Relaxed surfaces of Sc4GaS3 (Pm-3m)

Miller indices refer to the conventional cell with roughly a = 5.3 Å. A slab's termination, or an adsorbate's site, needn't be the most stable one. Unless it was free, the lattice is the bulk crystal's, which may come from another functional.

A (100) slab (3 Ga, 9 S and 12 Sc atoms), relaxed in r2SCAN with the first 8 atoms held:
24
Lattice="5.2921 0 0 0 5.2921 0 0 0 28.1302" pbc="T T F"
Ga 0 0 12.742
Sc 2.646 0 12.742
Sc 0 2.646 12.742
S 2.646 2.646 12.742
Sc 0 0 15.388
S 2.646 0 15.388
S 0 2.646 15.388
Sc 2.646 2.646 15.388
Ga 0 0 7.273
S 2.646 2.646 7.454
Sc 2.646 0 7.568
Sc 0 2.646 7.568
Sc 0 0 10.057
S 2.646 0 10.121
S 0 2.646 10.121
Sc 2.646 2.646 10.083
Ga 0 0 18.041
S 2.646 2.646 17.954
Sc 2.646 0 18.055
Sc 0 2.646 18.055
Sc 2.646 2.646 20.441
Sc 0 0 20.587
S 2.646 0 20.826
S 0 2.646 20.826
